Monoclinic LuBiO4 from first principles

The starting structure is a guess, made by putting other elements into another crystal's structure, and relaxing or resizing it with learned potentials.

Structure relaxed by r2SCAN in the program VASP. Also run on that structure: the hybrid HSE06 (VASP). Relaxed separately: PBEsol (VASP) and the machine-learned potential SevenNet-0.

Computing times, on virtual CPUs of a shared Intel Xeon server
Method | k-points | One run
r2SCAN (VASP) | 3×4×3 | 5.3 min on 12 CPUs
PBEsol (VASP) | 3×4×3 | 5.2 min on 4 CPUs
HSE06 (VASP) | 2×2×2 | 16 min on 16 CPUs
SevenNet-0 | n/a | under 1 s on 1 CPU
One run is the wall time to compute the 24-atom cell from scratch, at fixed geometry with those k-points, plus any analysis of its bands, orbitals and charges, which differs between methods.

Spin-orbit coupling is left out of the properties listed below, though the crystal holds Bi.

Property | r2SCAN | HSE06 | PBEsol | SevenNet-0
Band gap (eV) | 1.07 | 2.04 | 0.61 | n/a
Formation energy (eV/atom) | −2.209 | n/a | −2.082 | −2.065
Volume per atom (Å³) | 13.13 | n/a | 12.95 | 13.88
Bulk modulus (GPa) | n/a | n/a | 122 | 92
Harmonic-mean electron mass (m_e) | 0.320 | n/a | 0.246 | n/a
Harmonic-mean hole mass (m_e) | 3.16 | n/a | n/a | n/a

In r2SCAN the gap is nearly direct; the valence edge is mainly O p; the conduction edge is mainly O p and Bi s.

At 0 K, PBEsol finds no imaginary vibration at the zone centre.

data_LuBiO4
_symmetry_space_group_name_H-M 'P21/c'
_symmetry_Int_Tables_number 14
_cell_length_a 7.671
_cell_length_b 5.386
_cell_length_c 7.666
_cell_angle_alpha 90
_cell_angle_beta 95.95
_cell_angle_gamma 90
loop_
_atom_site_label
_atom_site_fract_x
_atom_site_fract_y
_atom_site_fract_z
O1 0.1044 0.5112 0.1678
O2 0.1646 0.0135 0.1083
O3 0.6715 0.4147 0.0778
O4 0.4157 0.4026 0.3235
Lu1 0.1353 0.2327 0.3806
Bi1 0.6614 0.2294 0.3242

Lu has 8 O at 2.19 to 2.76 Å; Bi has 6 O at 2.06 to 2.14 Å.